Relaxed structures: In0.5Ga0.5P/In0.125Al0.4375Ga0.4375P on GaAs(001)

Each layer is strained to the substrate's lattice, and an alloy is one quasirandom cell.

A superlattice of the two layers (Al12Ga21In15P48), relaxed in r2SCAN:
96
Lattice="7.9917 0 0 0 7.9917 0 0 0 33.0668" pbc="T T T"
Ga 7.969 4.02 0.636
Ga 4.012 4.011 0.682
Ga 4.019 7.963 0.667
In 7.968 7.974 0.691
P 1.986 4.001 1.925
P 2.114 0.001 2.039
P 5.998 4.081 2.011
P 5.876 7.895 2.127
In 2.041 2.04 3.512
In 5.959 2.031 3.513
Ga 5.954 5.95 3.478
In 2.03 5.957 3.513
P 7.872 5.991 4.849
P 0.005 1.992 4.98
P 4.112 5.884 4.969
P 4.001 2.111 5.101
In 7.956 4.033 6.443
In 7.946 7.947 6.446
In 4.034 7.956 6.446
Ga 4.04 4.039 6.45
P 2.108 4.107 7.808
P 5.89 4.003 7.926
P 1.994 7.881 7.923
P 5.991 0.007 8.041
In 2.032 2.032 9.277
Ga 5.955 2.038 9.297
Ga 2.037 5.958 9.268
Ga 5.963 5.968 9.282
P 0.003 5.886 10.533
P 7.883 2.114 10.645
P 4.001 5.997 10.641
P 4.101 1.992 10.753
Ga 4.025 4.032 11.993
Ga 7.95 4.04 12.003
Ga 4.038 7.952 12.03
In 7.958 7.959 11.994
P 2.006 4.003 13.241
P 2.095 0.002 13.355
P 5.969 4.109 13.366
P 5.905 7.877 13.481
In 2.043 2.04 14.829
In 5.953 2.032 14.832
In 2.034 5.959 14.834
Ga 5.949 5.955 14.859
P 7.894 5.888 16.208
P 0.003 2.105 16.3
P 4.086 5.973 16.339
P 3.998 2.009 16.432
In 7.971 7.967 17.648
Al 4.017 4.014 17.704
Al 7.971 4.021 17.66
Ga 4.016 7.966 17.682
P 1.99 4.03 18.98
P 6.004 4.005 19.036
P 2.086 7.966 19.05
P 5.904 7.987 19.107
Al 2.011 2.013 20.291
Al 5.984 2.013 20.362
Ga 2.012 5.986 20.366
Al 5.984 5.983 20.38
P 0.03 1.997 21.623
P 3.968 2.011 21.638
P 0.008 5.997 21.681
P 3.991 5.985 21.696
Ga 0.022 0.021 22.977
Ga 3.974 0.022 22.978
Al 0.023 3.976 22.975
Ga 3.973 3.977 22.976
P 5.984 3.896 24.231
P 1.997 0.002 24.339
P 5.995 0.096 24.254
P 2.011 3.995 24.321
Al 5.977 2.008 25.648
Ga 2.01 2.007 25.654
Ga 2.014 5.985 25.66
In 5.977 5.983 25.658
P 7.99 2.091 26.935
P 3.991 1.987 27.009
P 0.102 5.901 27.033
P 3.895 6.003 27.101
In 0.019 0.026 28.401
Ga 3.966 0.019 28.399
Al 0.026 3.972 28.38
Al 3.971 3.974 28.354
P 2.019 3.958 29.717
P 5.976 3.987 29.658
P 2.093 0.021 29.845
P 5.89 0.004 29.789
Al 5.959 2.031 31.045
Ga 2.036 5.953 31.05
Al 5.962 5.956 31.02
Al 2.035 2.027 31.123
P 7.965 2.085 32.33
P 7.986 5.91 32.283
P 4.028 2.011 32.444
P 4.008 5.97 32.394
